Relaxed structures from a DFT study of the aqueous equilibrium [Al(H2O)6]³⁺ + C6H15NO3 ⇌ [Al(C6H16NO3)(OH)(H2O)4]³⁺ + H2O; ligand, in any protonation state: triethanolamine

They can include metastable forms and fragments. Learned potentials proposed many of the starting structures.

A dissolved species (1 Al, 6 C, 25 H, 1 N and 8 O atoms, charge +3, singlet), relaxed in B3LYP-D4 in a continuum of water:
41
pbc="F F F"
Al -0.136 -0.062 2.011
N 0.025 0.189 -1.64
C -1.27 0.089 -2.4
C -2.215 -1.024 -1.972
O -2.747 -0.89 -0.652
C 0.816 -1.089 -1.65
C 0.645 -1.917 -0.392
O 0.984 -1.155 0.785
C 0.824 1.356 -2.16
C 2.056 1.731 -1.347
O 1.785 2.307 -0.069
H -1.768 1.062 -2.295
H -1.015 -0.059 -3.46
H -1.742 -2.013 -2.018
H -3.04 -1.026 -2.702
H 0.523 -1.68 -2.528
H 1.875 -0.836 -1.77
H 1.309 -2.789 -0.45
H -0.378 -2.271 -0.245
H 0.137 2.211 -2.212
H 1.138 1.105 -3.185
H 2.707 0.869 -1.156
H 2.627 2.446 -1.961
O -1.026 0.773 3.535
O -1.606 -1.23 1.718
O 0.539 -1.281 3.361
O -0.832 1.003 0.755
O 1.377 1.088 2.234
H -3.269 -0.074 -0.592
H 1.937 -0.959 0.803
H 1.299 3.141 -0.169
H -1.997 0.725 3.57
H -0.783 1.69 3.751
H -2.046 -1.152 0.817
H -1.574 -2.167 1.968
H 0.571 -1.017 4.296
H 1.299 -1.861 3.187
H -0.26 0.463 -0.641
H -0.59 1.938 0.781
H 1.643 1.556 1.386
H 2.177 0.808 2.706

A dissolved species (1 Al, 6 C, 25 H, 1 N and 8 O atoms, charge +3, singlet), relaxed in B3LYP-D4 in a continuum of water:
41
pbc="F F F"
Al 1.182 -1.598 1.4
N -0.684 1.261 -0.512
C -2.069 1.816 -0.305
C -2.482 2.93 -1.241
O -1.653 4.072 -1.053
C -0.384 0.791 -1.906
C -1.213 -0.39 -2.36
O -0.865 -1.552 -1.586
C 0.434 2.107 0.041
C 1.519 1.16 0.566
O 0.894 0.147 1.305
H -2.77 0.98 -0.421
H -2.108 2.147 0.741
H -3.534 3.162 -1.001
H -2.453 2.596 -2.292
H 0.679 0.524 -1.93
H -0.535 1.636 -2.587
H -2.293 -0.2 -2.276
H -0.974 -0.569 -3.419
H 0.801 2.786 -0.738
H 0.011 2.691 0.865
H 2.21 1.758 1.186
H 2.108 0.747 -0.272
O 1.551 -1.85 -0.475
O 1.42 -3.523 1.698
O 3.112 -1.518 1.683
O -0.687 -2.064 1.085
O 0.892 -1.54 3.305
H -0.626 0.437 0.119
H -1.938 4.764 -1.667
H -1.251 -2.341 -1.999
H 2.043 -2.639 -0.755
H 0.764 -1.762 -1.079
H 2.298 -3.926 1.591
H 0.77 -4.141 1.323
H 3.431 -1.218 2.551
H 3.657 -1.067 1.014
H -1.014 -1.848 0.176
H -1.336 -1.71 1.714
H 0.491 -0.746 3.696
H 0.599 -2.313 3.815

A dissolved species with 12 outer waters (1 Al, 6 C, 49 H, 1 N and 20 O atoms, charge +3, singlet), relaxed in B3LYP-D4 in a continuum of water:
77
pbc="F F F"
Al -0.39 0.065 0.393
N -0.347 0.827 -3.248
C -1.643 1.001 -3.989
C -2.716 -0.037 -3.694
O -3.172 -0.062 -2.346
C 0.286 -0.521 -3.461
C 0.06 -1.462 -2.292
O 0.536 -0.891 -1.072
C 0.596 1.955 -3.589
C 1.811 2.075 -2.674
O 1.521 2.605 -1.382
H -2.011 2.004 -3.734
H -1.412 0.978 -5.064
H -2.377 -1.054 -3.935
H -3.555 0.193 -4.372
H -0.113 -0.956 -4.386
H 1.361 -0.372 -3.604
H 0.603 -2.397 -2.49
H -0.997 -1.708 -2.154
H 0.011 2.884 -3.555
H 0.928 1.791 -4.625
H 2.3 1.102 -2.528
H 2.532 2.728 -3.189
O -1.217 0.749 1.971
O -2.032 -0.799 -0.063
O 0.167 -1.427 1.476
O -0.917 1.441 -0.685
O 1.292 0.914 0.712
H -3.426 0.841 -2.042
H 1.545 -0.925 -1.038
H 1.555 3.594 -1.407
H -2.085 1.245 1.912
H -0.711 1.064 2.765
H -2.45 -0.624 -0.952
H -2.231 -1.712 0.25
H 0.097 -1.368 2.476
H 1.045 -1.875 1.296
H -0.587 0.958 -2.216
H -0.255 2.15 -0.749
H 1.586 1.602 0.068
H 1.848 0.911 1.54
O -3.365 2.277 -0.951
H -2.386 2.044 -0.856
H -3.399 3.161 -1.346
O 0.216 1.348 4.14
H 1.156 1.358 3.842
H 0.084 2.133 4.692
O -3.568 1.961 1.758
H -3.614 2.18 0.794
H -3.621 2.812 2.218
O 0.025 -1.431 4.124
H -0.085 -0.489 4.37
H -0.852 -1.875 4.238
O 2.648 0.879 2.99
H 3.476 1.377 3.066
H 2.831 -0.034 3.327
O 2.387 -5.32 0.986
H 1.718 -5.721 1.563
H 2.122 -5.579 0.09
O 2.536 -2.594 1.269
H 2.483 -3.577 1.184
H 2.788 -2.401 2.201
O 2.749 -1.702 3.85
H 1.803 -1.763 4.117
H 3.271 -2.008 4.607
O 3.116 -1.188 -0.957
H 3.092 -1.688 -0.103
H 3.589 -0.364 -0.766
O 1.649 5.305 -1.529
H 2.376 5.683 -1.008
H 0.853 5.75 -1.197
O -2.355 -2.774 4.07
H -2.385 -2.947 3.103
H -3.142 -2.24 4.255
O -2.054 -3.142 1.291
H -2.069 -4.029 0.899
H -1.11 -2.887 1.345
